Relaxed structures from a DFT study of O at the (11-21)[1-100] symmetric tilt grain boundary in hcp Ti

They can include metastable forms and reference structures, such as a clean host or a free molecule. Learned potentials proposed many of the starting structures, and made any amorphous part.

A periodic cell (OTi107), relaxed in r2SCAN with the first 18 atoms held:
108
Lattice="7.6272 4.865 0 -7.6272 4.865 0 0 0 25.0954" pbc="T T T"
Ti -5.104 5.194 0.187
Ti -0.02 5.194 0.187
Ti 5.065 5.194 0.187
Ti -1.298 2.903 0.936
Ti 3.787 2.903 0.936
Ti 1.244 7.768 0.936
Ti 0.34 0.822 1.793
Ti -2.202 5.687 1.793
Ti 2.883 5.687 1.793
Ti -0.931 3.254 23.303
Ti 4.154 3.254 23.303
Ti 1.611 8.119 23.303
Ti -0.026 0.47 24.159
Ti -2.569 5.335 24.159
Ti 2.516 5.335 24.159
Ti -3.833 2.762 24.909
Ti 1.252 2.762 24.909
Ti -1.291 7.627 24.909
Ti -4.134 3.705 2.434
Ti 0.954 3.708 2.439
Ti -1.593 8.568 2.439
Ti -2.391 1.527 3.153
Ti -4.93 6.383 3.161
Ti 0.156 6.384 3.164
Ti -1.429 4.089 3.921
Ti 3.641 4.083 3.923
Ti 1.113 8.949 3.926
Ti 0.173 1.852 4.48
Ti -2.371 6.714 4.496
Ti 2.723 6.71 4.489
Ti -3.981 4.46 5.178
Ti 1.087 4.459 5.208
Ti 6.162 4.474 5.171
Ti 0.194 7.12 5.945
Ti -2.327 2.238 5.95
Ti 2.76 2.222 5.959
Ti -6.694 4.939 6.627
Ti 3.532 4.931 6.64
Ti -1.552 4.96 6.627
Ti 0.166 2.772 7.331
Ti -2.331 7.661 7.345
Ti 2.696 7.712 7.323
Ti -4.001 5.408 8.122
Ti 6.18 5.401 8.113
Ti 1.066 5.36 8.152
Ti -2.403 3.195 8.683
Ti 2.672 3.196 8.732
Ti 0.176 7.984 8.829
O 1.919 6.947 9.042
Ti 1.116 0.87 9.318
Ti -1.499 5.718 9.393
Ti 3.603 5.786 9.365
Ti 0.22 3.472 10.126
Ti 5.351 3.552 10.11
Ti -4.922 3.5 10.21
Ti -1.678 1.556 10.76
Ti -4.152 6.389 10.776
Ti 2.451 4.542 11.512
Ti 0.055 9.411 11.546
Ti -2.527 4.378 11.615
Ti -0.77 6.861 11.93
Ti 1.371 2.143 12.29
Ti 3.918 6.938 12.387
Ti 5.117 4.364 12.74
Ti -0.025 4.376 12.865
Ti -5.04 4.501 12.851
Ti -3.455 6.659 13.448
Ti -1.136 1.777 13.498
Ti 1.504 6.719 13.57
Ti 2.394 3.962 14.264
Ti -0.218 8.812 14.261
Ti -2.751 3.894 14.375
Ti -0.971 6.108 14.849
Ti 1.599 1.217 14.958
Ti 4.138 6.021 14.999
Ti -5.197 3.402 15.724
Ti -0.13 3.403 15.66
Ti 4.963 3.409 15.708
Ti -3.56 5.668 16.35
Ti -1.025 0.799 16.393
Ti 1.516 5.637 16.369
Ti 2.404 3.013 17.035
Ti -0.137 7.861 16.994
Ti -2.687 3.006 17.067
Ti -6.112 5.253 17.748
Ti -1.036 5.263 17.71
Ti 4.048 5.249 17.764
Ti -0.212 2.585 18.465
Ti -2.765 7.439 18.472
Ti 2.31 7.437 18.475
Ti -3.541 4.725 19.135
Ti 1.548 4.717 19.139
Ti 6.642 4.715 19.127
Ti -2.698 2.053 19.914
Ti 2.388 2.059 19.912
Ti -0.155 6.919 19.898
Ti -6.146 4.295 20.61
Ti -1.066 4.294 20.593
Ti 4.025 4.293 20.611
Ti -0.139 1.666 21.186
Ti -2.681 6.527 21.19
Ti 2.401 6.527 21.189
Ti -3.638 3.956 21.931
Ti 1.445 3.957 21.933
Ti -1.094 8.822 21.927
Ti -5.39 6.142 22.665
Ti -0.305 6.14 22.66
Ti 4.78 6.14 22.667

A periodic cell (OTi108), relaxed in r2SCAN with the first 18 atoms held:
109
Lattice="7.6272 4.865 0 -7.6272 4.865 0 0 0 25.0954" pbc="T T T"
Ti -5.104 5.194 0.187
Ti -0.02 5.194 0.187
Ti 5.065 5.194 0.187
Ti -1.298 2.903 0.936
Ti 3.787 2.903 0.936
Ti 1.244 7.768 0.936
Ti 0.34 0.822 1.793
Ti -2.202 5.687 1.793
Ti 2.883 5.687 1.793
Ti -0.931 3.254 23.303
Ti 4.154 3.254 23.303
Ti 1.611 8.119 23.303
Ti -0.026 0.47 24.159
Ti -2.569 5.335 24.159
Ti 2.516 5.335 24.159
Ti -3.833 2.762 24.909
Ti 1.252 2.762 24.909
Ti -1.291 7.627 24.909
Ti -4.127 3.717 2.434
Ti 0.961 3.716 2.431
Ti -1.581 8.582 2.431
Ti -2.385 1.528 3.154
Ti -4.928 6.389 3.166
Ti 0.16 6.391 3.164
Ti -1.425 4.102 3.896
Ti 3.659 4.101 3.898
Ti 1.113 8.961 3.905
Ti 0.179 1.862 4.469
Ti -2.356 6.728 4.476
Ti 2.724 6.725 4.476
Ti -3.99 4.491 5.19
Ti 1.097 4.49 5.189
Ti 6.17 4.494 5.184
Ti -2.294 2.284 5.921
Ti 2.805 2.288 5.944
Ti 0.246 7.147 5.954
Ti -6.595 5.036 6.596
Ti -1.52 5.007 6.607
Ti 3.578 5.018 6.606
Ti -2.344 7.64 7.346
Ti 2.728 7.67 7.337
Ti 0.19 2.8 7.352
Ti 1.097 5.44 8.045
Ti 6.167 5.445 8.021
Ti -4 5.433 8.06
Ti -2.377 3.189 8.663
Ti 2.743 3.209 8.681
Ti 0.201 8.058 8.734
Ti 1.101 0.986 9.385
Ti -1.434 5.795 9.381
Ti 3.635 5.811 9.392
O 7.011 4.788 9.798
Ti -4.794 3.573 10.143
Ti 0.305 3.617 10.127
Ti 5.373 3.579 10.153
Ti -1.503 1.563 10.725
Ti -4.096 6.391 10.764
Ti 1.01 6.386 10.773
Ti -2.468 4.297 11.594
Ti 2.63 4.285 11.608
Ti 0.112 9.107 11.64
Ti 1.312 2.013 12.325
Ti -1.234 6.864 12.332
Ti 3.88 6.861 12.32
Ti -5.012 4.45 12.788
Ti 0.049 4.444 12.789
Ti 5.129 4.436 12.807
Ti -1.197 1.868 13.496
Ti -3.754 6.745 13.506
Ti 1.337 6.756 13.506
Ti -2.821 3.966 14.346
Ti 2.255 3.967 14.347
Ti -0.299 8.822 14.364
Ti 1.582 1.114 14.978
Ti -0.958 5.984 14.99
Ti 4.13 5.987 14.98
Ti -0.144 3.304 15.717
Ti 4.933 3.305 15.724
Ti 2.401 8.171 15.725
Ti -1.1 0.731 16.448
Ti -3.643 5.595 16.447
Ti 1.446 5.595 16.448
Ti -2.705 2.972 17.031
Ti 2.375 2.969 17.031
Ti -0.165 7.833 17.038
Ti -6.173 5.223 17.745
Ti -1.086 5.222 17.747
Ti 3.997 5.225 17.747
Ti -0.253 2.563 18.491
Ti -2.795 7.427 18.491
Ti 2.291 7.428 18.492
Ti -3.544 4.676 19.16
Ti 1.541 4.677 19.161
Ti 6.625 4.677 19.161
Ti -2.706 2.014 19.911
Ti 2.378 2.013 19.91
Ti -0.165 6.879 19.912
Ti -6.174 4.266 20.629
Ti -1.089 4.266 20.63
Ti 3.996 4.266 20.629
Ti -0.146 1.646 21.193
Ti -2.689 6.511 21.193
Ti 2.397 6.511 21.193
Ti -3.655 3.943 21.933
Ti 1.43 3.943 21.933
Ti -1.112 8.808 21.934
Ti -5.389 6.138 22.666
Ti -0.305 6.138 22.667
Ti 4.78 6.138 22.667

A periodic cell (OTi108), relaxed in r2SCAN with the first 18 atoms held:
109
Lattice="7.6272 4.865 0 -7.6272 4.865 0 0 0 25.0954" pbc="T T T"
Ti -5.104 5.194 0.187
Ti -0.02 5.194 0.187
Ti 5.065 5.194 0.187
Ti -1.298 2.903 0.936
Ti 3.787 2.903 0.936
Ti 1.244 7.768 0.936
Ti 0.34 0.822 1.793
Ti -2.202 5.687 1.793
Ti 2.883 5.687 1.793
Ti -0.931 3.254 23.303
Ti 4.154 3.254 23.303
Ti 1.611 8.119 23.303
Ti -0.026 0.47 24.159
Ti -2.569 5.335 24.159
Ti 2.516 5.335 24.159
Ti -3.833 2.762 24.909
Ti 1.252 2.762 24.909
Ti -1.291 7.627 24.909
Ti -4.137 3.716 2.434
Ti 0.951 3.717 2.439
Ti -1.592 8.581 2.43
Ti -4.947 6.381 3.164
Ti 0.139 6.388 3.174
Ti 5.224 6.38 3.161
Ti -1.447 4.084 3.894
Ti 3.635 4.083 3.897
Ti 1.099 8.957 3.915
Ti 0.147 1.84 4.483
Ti -2.386 6.708 4.462
Ti 2.693 6.709 4.46
Ti 6.147 4.449 5.181
Ti -4.008 4.459 5.191
Ti 1.061 4.454 5.203
Ti -2.314 2.256 5.924
Ti 2.774 2.252 5.933
Ti 0.232 7.134 5.96
Ti -6.622 5.021 6.619
Ti -1.562 4.993 6.589
Ti 3.504 4.988 6.582
Ti 2.69 7.667 7.338
Ti 0.144 2.795 7.418
Ti -2.403 7.639 7.351
Ti 6.11 5.379 7.985
Ti -4.031 5.416 8.066
Ti 1.045 5.398 8.082
Ti -2.418 3.189 8.647
Ti 2.649 3.149 8.686
Ti 0.163 8.079 8.681
Ti 3.591 5.73 9.278
Ti -1.418 5.75 9.356
Ti 1.06 0.92 9.476
Ti 5.394 3.532 10.118
Ti 0.258 3.536 10.247
Ti -4.785 3.561 10.155
Ti -1.787 1.398 10.577
Ti 0.939 6.419 10.746
Ti -4.026 6.421 10.754
O 0.06 1.57 11.208
Ti -2.409 4.359 11.593
Ti 2.656 4.434 11.578
Ti 0.08 9.243 11.686
Ti 1.554 2.135 12.409
Ti -1.167 6.925 12.364
Ti 3.922 6.964 12.355
Ti -4.933 4.501 12.811
Ti 5.13 4.45 12.774
Ti 0.152 4.571 12.861
Ti -1.057 1.874 13.265
Ti 1.388 6.853 13.478
Ti -3.614 6.781 13.552
Ti -2.684 3.984 14.349
Ti 2.382 4.078 14.374
Ti -0.276 8.922 14.364
Ti 1.676 1.173 14.983
Ti -0.88 6.043 15.02
Ti 4.279 6.075 14.965
Ti -5.156 3.337 15.702
Ti -0.094 3.314 15.666
Ti 4.997 3.371 15.75
Ti -3.572 5.634 16.444
Ti -1.043 0.79 16.458
Ti 1.502 5.628 16.454
Ti -0.101 7.877 17.038
Ti -2.66 3.022 17.072
Ti 2.421 2.999 17.051
Ti -6.111 5.248 17.729
Ti -1.022 5.254 17.738
Ti 4.039 5.261 17.73
Ti -0.194 2.594 18.494
Ti -2.748 7.464 18.503
Ti 2.337 7.461 18.499
Ti -3.502 4.713 19.167
Ti 1.587 4.712 19.168
Ti 6.671 4.708 19.154
Ti -2.682 2.029 19.912
Ti 2.402 2.033 19.914
Ti -0.139 6.9 19.917
Ti -6.15 4.284 20.627
Ti -1.064 4.279 20.621
Ti 4.02 4.283 20.629
Ti -0.129 1.658 21.202
Ti -2.669 6.522 21.204
Ti 2.417 6.525 21.204
Ti -3.636 3.949 21.932
Ti 1.448 3.949 21.933
Ti -1.095 8.814 21.928
Ti -5.379 6.14 22.671
Ti -0.295 6.14 22.671
Ti 4.791 6.141 22.672

A slab (Ti107, net moment 4.8 μB), relaxed in r2SCAN with the first 18 atoms held:
107
Lattice="7.6272 4.865 0 -7.6272 4.865 0 0 0 37.01" pbc="T T F"
Ti -0.97 3.308 15.317
Ti 4.114 3.308 15.317
Ti 1.572 8.173 15.317
Ti -0.056 0.52 16.17
Ti -2.599 5.385 16.17
Ti 2.486 5.385 16.17
Ti -3.852 2.805 16.899
Ti 1.233 2.805 16.899
Ti -1.309 7.67 16.899
Ti -5.127 5.236 17.321
Ti -0.042 5.236 17.321
Ti 5.043 5.236 17.321
Ti -1.322 2.948 18.048
Ti 3.763 2.948 18.048
Ti 1.221 7.813 18.048
Ti 0.3 0.866 18.909
Ti -2.242 5.731 18.909
Ti 2.843 5.731 18.909
Ti -2.887 4.08 6.489
Ti 2.195 4.083 6.489
Ti -0.346 8.949 6.49
Ti 1.714 1.144 7.072
Ti -0.828 6.01 7.073
Ti 4.256 6.01 7.072
Ti -0.218 3.353 7.689
Ti 4.867 3.353 7.69
Ti 2.325 8.217 7.689
Ti -1.119 0.782 8.477
Ti -3.661 5.646 8.476
Ti 1.423 5.646 8.477
Ti -2.782 3.006 9.03
Ti 2.303 3.006 9.029
Ti -0.24 7.871 9.029
Ti -6.156 5.227 9.727
Ti -1.071 5.227 9.728
Ti 4.014 5.228 9.728
Ti -0.262 2.583 10.489
Ti -2.804 7.448 10.489
Ti 2.28 7.449 10.489
Ti -3.568 4.724 11.185
Ti 1.517 4.723 11.185
Ti 6.602 4.723 11.184
Ti -2.746 2.06 11.897
Ti 2.338 2.06 11.897
Ti -0.204 6.925 11.897
Ti -6.182 4.305 12.62
Ti -1.097 4.305 12.62
Ti 3.988 4.305 12.62
Ti -0.183 1.674 13.227
Ti -2.725 6.54 13.227
Ti 2.36 6.54 13.227
Ti -3.658 3.957 13.955
Ti 1.427 3.957 13.955
Ti -1.115 8.822 13.955
Ti -5.391 6.15 14.677
Ti -0.306 6.15 14.678
Ti 4.779 6.15 14.677
Ti -4.119 3.71 19.541
Ti 0.966 3.71 19.543
Ti -1.576 8.575 19.541
Ti -2.386 1.523 20.26
Ti -4.929 6.388 20.256
Ti 0.155 6.388 20.264
Ti -1.438 4.096 21.004
Ti 3.646 4.096 20.999
Ti 1.101 8.962 21.006
Ti 0.191 1.866 21.607
Ti -2.35 6.734 21.601
Ti 2.733 6.735 21.597
Ti -4.008 4.508 22.297
Ti 1.082 4.508 22.304
Ti 6.163 4.506 22.302
Ti -2.322 2.297 23.056
Ti 2.771 2.288 23.052
Ti 0.229 7.157 23.069
Ti -6.599 4.991 23.749
Ti -1.522 4.998 23.738
Ti 3.558 4.992 23.729
Ti 0.189 2.794 24.425
Ti 2.734 7.639 24.423
Ti -2.354 7.651 24.435
Ti 6.138 5.41 25.142
Ti -4.024 5.395 25.155
Ti 1.065 5.401 25.191
Ti -2.302 3.196 25.824
Ti 2.771 3.188 25.799
Ti 0.222 8.079 25.829
Ti -1.503 5.875 26.522
Ti 3.616 5.861 26.518
Ti 1.019 1.008 26.552
Ti 5.356 3.615 27.298
Ti -4.874 3.669 27.273
Ti 0.173 3.668 27.318
Ti 1.037 6.338 27.922
Ti -1.501 1.408 27.96
Ti -4.049 6.326 27.956
Ti 2.688 4.101 28.489
Ti -2.386 4.099 28.556
Ti 0.232 8.915 28.673
Ti 1.056 1.871 29.278
Ti 3.521 6.673 29.322
Ti -1.604 6.598 29.373
Ti -4.719 4.511 29.936
Ti 0.549 4.546 29.948
Ti 5.35 4.543 29.874
Ti 3.377 2.518 30.525
Ti -1.499 2.595 30.469

A slab (OTi107, net moment 5.7 μB), relaxed in r2SCAN with the first 18 atoms held:
108
Lattice="7.6272 4.865 0 -7.6272 4.865 0 0 0 37.01" pbc="T T F"
Ti -0.97 3.308 15.317
Ti 4.115 3.308 15.317
Ti 1.572 8.173 15.317
Ti -0.056 0.52 16.17
Ti -2.598 5.385 16.17
Ti 2.486 5.385 16.17
Ti -3.851 2.805 16.9
Ti 1.233 2.805 16.9
Ti -1.309 7.67 16.9
Ti -5.126 5.236 17.321
Ti -0.042 5.236 17.321
Ti 5.043 5.236 17.321
Ti -1.321 2.948 18.048
Ti 3.763 2.948 18.048
Ti 1.221 7.813 18.048
Ti 0.301 0.866 18.909
Ti -2.242 5.731 18.909
Ti 2.843 5.731 18.909
Ti -2.886 4.079 6.489
Ti 2.194 4.083 6.489
Ti -0.347 8.951 6.489
Ti 1.714 1.145 7.072
Ti -0.828 6.01 7.072
Ti 4.256 6.01 7.072
Ti -0.219 3.353 7.689
Ti 4.866 3.353 7.69
Ti 2.324 8.217 7.689
Ti -1.12 0.782 8.477
Ti -3.662 5.646 8.476
Ti 1.423 5.646 8.477
Ti -2.783 3.006 9.03
Ti 2.303 3.005 9.029
Ti -0.24 7.871 9.028
Ti -6.156 5.227 9.727
Ti -1.071 5.227 9.728
Ti 4.013 5.228 9.728
Ti -0.262 2.584 10.489
Ti -2.805 7.449 10.488
Ti 2.28 7.449 10.489
Ti -3.568 4.724 11.184
Ti 1.517 4.724 11.185
Ti 6.602 4.724 11.184
Ti -2.747 2.06 11.897
Ti 2.338 2.06 11.896
Ti -0.204 6.925 11.896
Ti -6.182 4.306 12.62
Ti -1.098 4.305 12.62
Ti 3.987 4.305 12.621
Ti -0.183 1.675 13.226
Ti -2.725 6.54 13.226
Ti 2.36 6.54 13.226
Ti -3.658 3.957 13.954
Ti 1.427 3.957 13.954
Ti -1.116 8.822 13.954
Ti -5.391 6.151 14.677
Ti -0.307 6.151 14.677
Ti 4.778 6.151 14.677
Ti -4.124 3.713 19.54
Ti 0.963 3.715 19.546
Ti -1.58 8.579 19.541
Ti -2.388 1.53 20.26
Ti -4.93 6.392 20.253
Ti 0.154 6.394 20.268
Ti -1.437 4.102 21.008
Ti 3.644 4.103 20.999
Ti 1.098 8.966 21.015
Ti 0.187 1.87 21.606
Ti -2.352 6.738 21.602
Ti 2.729 6.739 21.594
Ti -4.007 4.51 22.289
Ti 1.082 4.513 22.312
Ti 6.159 4.506 22.303
Ti -2.323 2.3 23.049
Ti 2.772 2.289 23.038
Ti 0.223 7.156 23.082
Ti -1.531 5.001 23.747
Ti 3.55 4.999 23.727
Ti -6.611 4.998 23.751
Ti 0.184 2.809 24.426
Ti -2.356 7.658 24.439
Ti 2.737 7.658 24.413
Ti 6.132 5.413 25.141
Ti -4.03 5.394 25.151
Ti 1.068 5.427 25.227
Ti -2.33 3.192 25.817
Ti 2.76 3.182 25.77
Ti 0.215 8.091 25.851
Ti 3.588 5.831 26.507
Ti -1.508 5.879 26.519
Ti 1.014 0.993 26.553
Ti 5.353 3.638 27.311
Ti -4.886 3.651 27.261
Ti 0.186 3.663 27.274
Ti -4.073 6.338 27.928
Ti -1.49 1.396 27.965
Ti 0.942 6.356 28.09
Ti -2.355 4.102 28.531
Ti 2.65 4.109 28.48
Ti 0.227 8.953 28.729
O 1.943 7.898 29.148
Ti 1.038 1.87 29.296
Ti 3.564 6.66 29.283
Ti -1.719 6.585 29.415
Ti 0.432 4.469 29.939
Ti 5.333 4.517 29.918
Ti -4.624 4.568 29.921
Ti -1.604 2.541 30.482
Ti 3.326 2.551 30.534

A slab (OTi108, net moment 8.3 μB), relaxed in r2SCAN with the first 18 atoms held:
109
Lattice="7.6272 4.865 0 -7.6272 4.865 0 0 0 37.01" pbc="T T F"
Ti -0.97 3.308 15.317
Ti 4.115 3.308 15.317
Ti 1.572 8.173 15.317
Ti -0.056 0.52 16.17
Ti -2.598 5.385 16.17
Ti 2.486 5.385 16.17
Ti -3.851 2.805 16.9
Ti 1.233 2.805 16.9
Ti -1.309 7.67 16.9
Ti -5.126 5.236 17.321
Ti -0.042 5.236 17.321
Ti 5.043 5.236 17.321
Ti -1.321 2.948 18.048
Ti 3.763 2.948 18.048
Ti 1.221 7.813 18.048
Ti 0.301 0.866 18.909
Ti -2.242 5.731 18.909
Ti 2.843 5.731 18.909
Ti -2.886 4.078 6.489
Ti 2.194 4.083 6.489
Ti -0.347 8.951 6.49
Ti 1.714 1.144 7.072
Ti -0.828 6.009 7.072
Ti 4.256 6.01 7.072
Ti -0.219 3.353 7.689
Ti 4.866 3.353 7.69
Ti 2.324 8.216 7.689
Ti -1.12 0.782 8.477
Ti -3.661 5.645 8.476
Ti 1.423 5.645 8.477
Ti -2.783 3.006 9.03
Ti 2.303 3.005 9.029
Ti -0.24 7.871 9.029
Ti -6.156 5.227 9.727
Ti -1.071 5.227 9.728
Ti 4.013 5.227 9.728
Ti -0.262 2.583 10.489
Ti -2.804 7.448 10.488
Ti 2.28 7.448 10.489
Ti -3.568 4.724 11.185
Ti 1.517 4.723 11.185
Ti 6.602 4.723 11.184
Ti -2.747 2.06 11.897
Ti 2.338 2.06 11.896
Ti -0.204 6.925 11.896
Ti -6.182 4.305 12.62
Ti -1.097 4.305 12.621
Ti 3.987 4.305 12.621
Ti -0.183 1.674 13.227
Ti -2.725 6.539 13.226
Ti 2.36 6.539 13.227
Ti -3.658 3.957 13.955
Ti 1.427 3.957 13.954
Ti -1.115 8.822 13.954
Ti -5.391 6.15 14.677
Ti -0.306 6.15 14.677
Ti 4.779 6.15 14.677
Ti -4.124 3.716 19.54
Ti 0.96 3.715 19.539
Ti -1.583 8.581 19.541
Ti -2.39 1.534 20.26
Ti -4.931 6.397 20.261
Ti 0.154 6.398 20.256
Ti -1.438 4.104 21.015
Ti 3.645 4.102 21.012
Ti 1.104 8.967 21.009
Ti 0.192 1.876 21.595
Ti -2.348 6.742 21.601
Ti 2.733 6.743 21.598
Ti -3.997 4.516 22.296
Ti 1.082 4.514 22.291
Ti 6.168 4.514 22.297
Ti -2.323 2.293 23.069
Ti 2.765 2.287 23.075
Ti 0.219 7.155 23.063
Ti -6.618 5.001 23.727
Ti -1.533 5.002 23.75
Ti 3.546 4.997 23.732
Ti 0.187 2.799 24.409
Ti -2.362 7.663 24.421
Ti 2.727 7.672 24.413
Ti -4.013 5.399 25.202
Ti 1.07 5.409 25.175
Ti 6.147 5.402 25.178
Ti -2.305 3.214 25.826
Ti 2.791 3.194 25.826
Ti 0.253 8.075 25.807
Ti 1.053 1.024 26.489
Ti -1.487 5.918 26.523
Ti 3.583 5.888 26.485
Ti 0.21 3.642 27.275
Ti -4.903 3.639 27.36
Ti 5.289 3.663 27.355
Ti -1.518 1.45 27.939
Ti -4.051 6.319 28.023
Ti 0.961 6.299 27.99
Ti -2.335 4.126 28.526
Ti 2.69 4.124 28.534
Ti 0.145 8.953 28.511
Ti 1.014 1.759 29.298
Ti 3.683 6.671 29.307
Ti -1.582 6.662 29.573
Ti 0.468 4.448 29.95
Ti -4.554 4.505 29.993
Ti 5.587 4.523 30.067
Ti 1.088 7.439 30.44
Ti -1.554 2.511 30.516
Ti 3.364 2.565 30.62
O -2.442 7.741 31.002

A slab (OTi107, net moment 7.3 μB), relaxed in r2SCAN with the first 18 atoms held:
108
Lattice="7.6272 4.865 0 -7.6272 4.865 0 0 0 37.01" pbc="T T F"
Ti -0.97 3.308 15.317
Ti 4.115 3.308 15.317
Ti 1.572 8.173 15.317
Ti -0.056 0.52 16.17
Ti -2.598 5.385 16.17
Ti 2.486 5.385 16.17
Ti -3.851 2.805 16.9
Ti 1.233 2.805 16.9
Ti -1.309 7.67 16.9
Ti -5.126 5.236 17.321
Ti -0.042 5.236 17.321
Ti 5.043 5.236 17.321
Ti -1.321 2.948 18.048
Ti 3.763 2.948 18.048
Ti 1.221 7.813 18.048
Ti 0.301 0.866 18.909
Ti -2.242 5.731 18.909
Ti 2.843 5.731 18.909
Ti -2.855 4.028 6.422
Ti 2.013 4.064 6.475
O -4.682 4.785 6.588
Ti 1.603 1.293 7.011
Ti -0.749 6.068 7.107
Ti 4.027 6.1 7.196
Ti 2.205 8.145 7.643
Ti 4.761 3.334 7.686
Ti -0.25 3.418 7.788
Ti -3.597 5.618 8.318
Ti -1.062 0.738 8.379
Ti 1.391 5.606 8.563
Ti 2.359 2.975 9.046
Ti -2.762 2.973 9.068
Ti -0.21 7.881 9.1
Ti -6.167 5.249 9.772
Ti -1.112 5.244 9.775
Ti 4.063 5.191 9.767
Ti -0.282 2.57 10.459
Ti -2.814 7.427 10.453
Ti 2.311 7.421 10.47
Ti -3.594 4.749 11.159
Ti 1.512 4.71 11.216
Ti 6.576 4.742 11.17
Ti -2.758 2.084 11.919
Ti 2.339 2.066 11.935
Ti -0.2 6.934 11.888
Ti -6.172 4.295 12.606
Ti -1.094 4.307 12.62
Ti 4.002 4.308 12.615
Ti -0.175 1.671 13.216
Ti -2.713 6.541 13.212
Ti 2.363 6.539 13.235
Ti -3.662 3.971 13.957
Ti 1.431 3.954 13.972
Ti -1.108 8.824 13.956
Ti -5.396 6.143 14.681
Ti -0.305 6.148 14.673
Ti 4.781 6.154 14.677
Ti -4.124 3.714 19.541
Ti 0.961 3.714 19.541
Ti -1.581 8.579 19.541
Ti -2.389 1.531 20.259
Ti -4.931 6.396 20.259
Ti 0.154 6.396 20.259
Ti -1.439 4.102 21.009
Ti 3.646 4.102 21.009
Ti 1.103 8.967 21.009
Ti 0.19 1.873 21.599
Ti -2.352 6.738 21.599
Ti 2.732 6.738 21.599
Ti -4.004 4.512 22.296
Ti 1.081 4.512 22.296
Ti 6.166 4.512 22.296
Ti -2.321 2.291 23.062
Ti 2.764 2.291 23.062
Ti 0.221 7.156 23.062
Ti -6.617 4.999 23.739
Ti -1.532 4.999 23.739
Ti 3.553 4.999 23.739
Ti 0.186 2.798 24.419
Ti -2.357 7.663 24.419
Ti 2.728 7.663 24.419
Ti -4.019 5.408 25.175
Ti 1.065 5.407 25.175
Ti 6.15 5.408 25.175
Ti -2.309 3.202 25.82
Ti 2.776 3.202 25.82
Ti 0.234 8.067 25.82
Ti 1.043 1.02 26.511
Ti -1.5 5.886 26.511
Ti 3.585 5.886 26.511
Ti -4.879 3.654 27.301
Ti 0.206 3.654 27.301
Ti 5.29 3.654 27.3
Ti -1.525 1.453 27.987
Ti -4.068 6.318 27.986
Ti 1.018 6.318 27.987
Ti -2.388 4.109 28.54
Ti 2.697 4.107 28.541
Ti 0.154 8.972 28.539
Ti 1.06 1.806 29.341
Ti -1.484 6.672 29.341
Ti 3.601 6.672 29.341
Ti -4.64 4.465 29.951
Ti 0.446 4.464 29.95
Ti 5.53 4.465 29.95
Ti -1.61 2.538 30.523
Ti 3.476 2.532 30.523
Ti 0.93 7.403 30.523

A slab (Ti107, net moment 7.1 μB), relaxed in r2SCAN with the first 18 atoms held:
107
Lattice="7.6272 4.865 0 -7.6272 4.865 0 0 0 37.01" pbc="T T F"
Ti -0.97 3.308 15.317
Ti 4.114 3.308 15.317
Ti 1.572 8.173 15.317
Ti -0.056 0.52 16.17
Ti -2.599 5.385 16.17
Ti 2.486 5.385 16.17
Ti -3.852 2.805 16.899
Ti 1.233 2.805 16.899
Ti -1.309 7.67 16.899
Ti -5.127 5.236 17.321
Ti -0.042 5.236 17.321
Ti 5.043 5.236 17.321
Ti -1.322 2.948 18.048
Ti 3.763 2.948 18.048
Ti 1.221 7.813 18.048
Ti 0.3 0.866 18.909
Ti -2.242 5.731 18.909
Ti 2.843 5.731 18.909
Ti -2.787 4.046 6.51
Ti 2.045 4.187 6.451
Ti 1.669 1.219 7.085
Ti -0.749 6.085 7.091
Ti 4.072 6.119 7.112
Ti 4.744 3.287 7.667
Ti 2.245 8.206 7.722
Ti -0.243 3.423 7.771
Ti -1.061 0.74 8.37
Ti -3.645 5.615 8.474
Ti 1.403 5.649 8.524
Ti 2.343 3.011 9.029
Ti -2.765 2.971 9.091
Ti -0.22 7.892 9.103
Ti -6.156 5.245 9.745
Ti -1.102 5.245 9.739
Ti 4.071 5.197 9.73
Ti -0.275 2.574 10.458
Ti -2.808 7.446 10.472
Ti 2.307 7.438 10.486
Ti -3.563 4.729 11.192
Ti 1.516 4.713 11.195
Ti 6.588 4.746 11.171
Ti -2.759 2.067 11.927
Ti 2.341 2.058 11.904
Ti -0.207 6.927 11.886
Ti -6.178 4.294 12.616
Ti -1.093 4.305 12.621
Ti 3.994 4.303 12.607
Ti -0.174 1.67 13.217
Ti -2.718 6.542 13.227
Ti 2.36 6.534 13.239
Ti 1.432 3.948 13.958
Ti -3.659 3.961 13.962
Ti -1.111 8.824 13.95
Ti -5.391 6.146 14.676
Ti -0.303 6.15 14.676
Ti 4.78 6.149 14.679
Ti -4.124 3.714 19.541
Ti 0.961 3.714 19.541
Ti -1.581 8.579 19.541
Ti -2.389 1.53 20.259
Ti -4.931 6.395 20.259
Ti 0.154 6.395 20.259
Ti -1.439 4.101 21.01
Ti 3.646 4.101 21.009
Ti 1.103 8.966 21.01
Ti 0.19 1.873 21.599
Ti -2.352 6.738 21.599
Ti 2.732 6.738 21.599
Ti -4.004 4.512 22.296
Ti 1.081 4.512 22.296
Ti 6.166 4.512 22.296
Ti -2.321 2.291 23.062
Ti 2.764 2.291 23.062
Ti 0.221 7.156 23.062
Ti -6.617 4.998 23.739
Ti -1.532 4.999 23.739
Ti 3.553 4.998 23.74
Ti 0.185 2.798 24.419
Ti -2.357 7.663 24.419
Ti 2.728 7.663 24.419
Ti -4.019 5.407 25.175
Ti 1.065 5.407 25.176
Ti 6.15 5.407 25.176
Ti -2.309 3.201 25.821
Ti 2.776 3.202 25.82
Ti 0.234 8.066 25.82
Ti 1.042 1.02 26.511
Ti -1.499 5.885 26.511
Ti 3.585 5.885 26.512
Ti -4.88 3.654 27.3
Ti 0.205 3.653 27.303
Ti 5.29 3.653 27.301
Ti -1.525 1.453 27.988
Ti -4.068 6.318 27.985
Ti 1.018 6.317 27.988
Ti -2.389 4.109 28.541
Ti 2.698 4.106 28.541
Ti 0.155 8.971 28.539
Ti 1.06 1.804 29.342
Ti -1.484 6.671 29.342
Ti 3.601 6.672 29.34
Ti -4.641 4.465 29.951
Ti 0.446 4.463 29.951
Ti 5.531 4.464 29.95
Ti -1.61 2.542 30.522
Ti 3.479 2.527 30.523
Ti 0.926 7.403 30.524
